Relaxed point defects in Co10GeB3 (Fm-3m)

Each is one defect in a periodic cell, named by the atoms that it adds and removes. Nearby atoms may have rearranged, and its site needn't be the most stable one. Unless it was free, the lattice is the bulk crystal's, which may come from another functional.

Zn in place of one Ge atom (B24Co80Ge7Zn, net moment 96.8 μB), relaxed in r2SCAN:
112
Lattice="0 0 -10.333 10.333 0 0 0 -10.333 0" pbc="T T T"
Co 1.737 -8.597 -10.31
Co 8.607 -8.602 -10.324
Co 3.434 -6.9 -10.311
Co 6.898 -6.896 -10.325
Co 3.438 -3.436 -10.325
Co 6.896 -3.438 -10.327
Co 1.732 -1.727 -10.324
Co 8.607 -1.726 -10.326
Co 3.964 -9.126 -9.127
Co 6.416 -9.094 -9.094
Co 1.208 -6.371 -9.126
Co 9.089 -6.404 -9.093
Co 1.24 -3.918 -9.094
Co 9.094 -3.924 -9.096
Co 3.93 -1.245 -9.093
Co 6.409 -1.24 -9.096
Co 1.737 -10.309 -8.597
Co 8.607 -10.324 -8.603
Co 0.025 -8.597 -8.597
Co 5.148 -6.901 -8.598
Co 3.433 -5.185 -8.598
Co 6.898 -5.173 -8.602
Co 5.16 -3.436 -8.601
Co 0.01 -1.727 -8.602
B 10.325 -5.153 -8.069
B 5.182 -0.009 -8.069
Zn 2.589 -7.747 -7.748
Ge 7.751 -7.749 -7.75
Ge 2.585 -2.582 -7.75
Ge 7.751 -2.583 -7.749
B 5.18 -5.155 -7.431
B 10.324 -0.01 -7.429
Co 3.434 -10.31 -6.9
Co 6.898 -10.325 -6.896
Co 5.148 -8.597 -6.901
Co 0.025 -6.9 -6.9
Co 1.737 -5.186 -6.901
Co 8.607 -5.174 -6.896
Co 0.009 -3.436 -6.896
Co 5.16 -1.727 -6.896
Co 1.208 -9.126 -6.371
Co 9.088 -9.093 -6.404
Co 3.966 -6.368 -6.369
Co 6.416 -6.404 -6.404
Co 3.93 -3.918 -6.405
Co 6.409 -3.925 -6.401
Co 1.241 -1.246 -6.404
Co 9.095 -1.239 -6.402
Co 3.433 -8.597 -5.186
Co 6.898 -8.601 -5.173
B 10.325 -8.069 -5.153
B 5.18 -7.431 -5.155
Co 1.737 -6.901 -5.187
Co 8.607 -6.895 -5.174
B 2.903 -5.154 -5.155
B 7.442 -5.161 -5.162
Co 1.733 -3.436 -5.174
Co 8.607 -3.438 -5.172
B 5.173 -2.891 -5.162
B 10.332 -2.273 -5.162
Co 3.439 -1.727 -5.174
Co 6.896 -1.727 -5.171
B 2.265 -0.01 -5.153
B 8.061 -0.002 -5.162
Co 1.24 -9.094 -3.919
Co 9.094 -9.095 -3.925
Co 3.929 -6.404 -3.918
Co 6.409 -6.401 -3.926
Co 3.933 -3.925 -3.926
Co 6.408 -3.926 -3.926
Co 1.238 -1.24 -3.925
Co 9.097 -1.237 -3.928
Co 3.438 -10.324 -3.437
Co 6.896 -10.327 -3.438
Co 5.16 -8.601 -3.437
Co 0.01 -6.896 -3.437
Co 1.733 -5.173 -3.437
Co 8.607 -5.171 -3.438
Co 0.007 -3.438 -3.438
Co 5.163 -1.727 -3.438
B 5.173 -5.161 -2.892
B 10.331 -0.003 -2.892
Ge 2.585 -7.749 -2.582
Ge 7.751 -7.748 -2.583
Ge 2.586 -2.583 -2.583
Ge 7.753 -2.581 -2.582
B 10.332 -5.161 -2.273
B 5.173 -0.002 -2.273
Co 1.732 -10.324 -1.728
Co 8.607 -10.326 -1.727
Co 0.01 -8.602 -1.728
Co 5.16 -6.896 -1.728
Co 3.438 -5.173 -1.728
Co 6.896 -5.171 -1.727
Co 5.163 -3.438 -1.727
Co 0.008 -1.726 -1.727
Co 3.93 -9.093 -1.246
Co 6.409 -9.096 -1.24
Co 1.241 -6.404 -1.246
Co 9.095 -6.402 -1.24
Co 1.238 -3.924 -1.24
Co 9.097 -3.927 -1.237
Co 3.932 -1.239 -1.24
Co 6.407 -1.238 -1.238
B 5.182 -8.068 -0.01
B 10.325 -7.429 -0.011
B 2.265 -5.153 -0.01
B 8.061 -5.162 -0.002
B 10.331 -2.892 -0.003
B 5.172 -2.273 -0.003
B 2.904 -0.01 -0.011
B 7.442 -0.003 -0.003
